Relaxed structures from a DFT study of a 5-layer stack of GaS in AbbA BccB CaaC AbbA BccB stacking; sites lettered from the bottom, anions in capitals

They can include metastable forms, forms that only their symmetry keeps from distorting, and reference structures, such as a clean host or a free molecule. Many lattices were held, and may come from another functional.

A free-standing sheet (10 Ga and 10 S atoms), relaxed in r2SCAN+rVV10:
20
Lattice="3.0972 -1.7882 0 3.0972 1.7882 0 0 0 50" pbc="T T F"
S 0 0 7.162
Ga 2.065 0 8.239
Ga 2.065 0 10.676
S 0 0 11.752
S 2.065 0 14.939
Ga 4.13 0 16.014
Ga 4.13 0 18.451
S 2.065 0 19.526
S 4.13 0 22.706
Ga 0 0 23.781
Ga 0 0 26.218
S 4.13 0 27.293
S 0 0 30.474
Ga 2.065 0 31.549
Ga 2.065 0 33.986
S 0 0 35.061
S 2.065 0 38.249
Ga 4.13 0 39.324
Ga 4.13 0 41.762
S 2.065 0 42.839

A free-standing sheet (10 Ga and 10 S atoms), relaxed in rev-vdW-DF2:
20
Lattice="3.1181 -1.8002 0 3.1181 1.8002 0 0 0 50" pbc="T T F"
S 0 0 7.137
Ga 2.079 0 8.23
Ga 2.079 0 10.684
S 0 0 11.778
S 2.079 0 14.906
Ga 4.157 0 15.999
Ga 4.157 0 18.453
S 2.079 0 19.547
S 4.157 0 22.68
Ga 0 0 23.773
Ga 0 0 26.227
S 4.157 0 27.321
S 0 0 30.453
Ga 2.079 0 31.546
Ga 2.079 0 34
S 0 0 35.094
S 2.079 0 38.223
Ga 4.157 0 39.316
Ga 4.157 0 41.77
S 2.079 0 42.863

A free-standing sheet (10 Ga and 10 S atoms), relaxed in optB86b-vdW:
20
Lattice="3.1107 -1.796 0 3.1107 1.796 0 0 0 51" pbc="T T F"
S 0 0 7.652
Ga 2.074 0 8.748
Ga 2.074 0 11.197
S 0 0 12.293
S 2.074 0 15.419
Ga 4.148 0 16.514
Ga 4.148 0 18.964
S 2.074 0 20.06
S 4.148 0 23.18
Ga 0 0 24.275
Ga 0 0 26.725
S 4.148 0 27.821
S 0 0 30.941
Ga 2.074 0 32.036
Ga 2.074 0 34.485
S 0 0 35.581
S 2.074 0 38.707
Ga 4.148 0 39.803
Ga 4.148 0 42.252
S 2.074 0 43.348

A free-standing sheet (10 Ga and 10 S atoms), relaxed in LDA:
20
Lattice="3.059 -1.7661 0 3.059 1.7661 0 0 0 50" pbc="T T F"
S 0 0 7.519
Ga 2.039 0 8.601
Ga 2.039 0 11.011
S 0 0 12.095
S 2.039 0 15.117
Ga 4.079 0 16.201
Ga 4.079 0 18.611
S 2.039 0 19.695
S 4.079 0 22.711
Ga 0 0 23.795
Ga 0 0 26.205
S 4.079 0 27.289
S 0 0 30.305
Ga 2.039 0 31.389
Ga 2.039 0 33.799
S 0 0 34.883
S 2.039 0 37.906
Ga 4.079 0 38.989
Ga 4.079 0 41.399
S 2.039 0 42.481
